Relaxed point defects in ZrN (Fm-3m)

Each is one defect in a periodic cell, named by the atoms that it adds and removes. Nearby atoms may have rearranged, and its site needn't be the most stable one. Unless it was free, the lattice is the bulk crystal's, which may come from another functional.

One Zr vacancy (N27Zr26), relaxed in r2SCAN:
53
Lattice="6.879 0 -6.879 -6.879 -6.879 0 0 6.879 -6.879" pbc="T T T"
N 2.292 2.292 -11.466
Zr 4.581 2.298 -11.46
Zr 2.298 4.581 -11.46
N 4.587 4.587 -11.466
N 0 0 -11.373
N 0 -2.303 -9.182
N -2.303 0 -9.182
N 2.303 0 -9.182
N 0 2.303 -9.182
Zr 2.298 2.298 -9.177
N 4.587 2.292 -9.171
N 2.292 4.587 -9.171
Zr 4.581 4.581 -9.177
Zr 0 0 -9.118
N 0 -4.494 -6.879
N -2.303 -2.303 -6.879
N 2.303 -2.303 -6.879
Zr 0 -2.239 -6.879
N -4.494 0 -6.879
Zr -2.239 0 -6.879
N 0 0 -6.879
Zr 2.239 0 -6.879
N 4.494 0 -6.879
Zr 0 2.239 -6.879
Zr 4.636 2.243 -6.879
N -2.303 2.303 -6.879
N 2.303 2.303 -6.879
N 0 4.494 -6.879
Zr 2.243 4.636 -6.879
Zr -4.581 -4.581 -4.581
N -2.292 -4.587 -4.587
Zr 0 -4.636 -4.636
N -4.587 -2.292 -4.587
Zr -2.298 -2.298 -4.581
N 0 -2.303 -4.576
Zr -4.636 0 -4.636
N -2.303 0 -4.576
Zr 0 0 -4.64
N 2.303 0 -4.576
Zr 4.636 0 -4.636
N 0 2.303 -4.576
Zr 0 4.636 -4.636
N 0 0 -2.386
N -4.587 -4.587 -2.292
Zr -2.298 -4.581 -2.298
Zr -4.581 -2.298 -2.298
N -2.292 -2.292 -2.292
Zr 0 -2.243 -2.243
Zr -2.243 0 -2.243
Zr 2.243 0 -2.243
Zr 0 2.243 -2.243
Zr -4.636 -4.636 0
Zr -2.243 -2.243 0
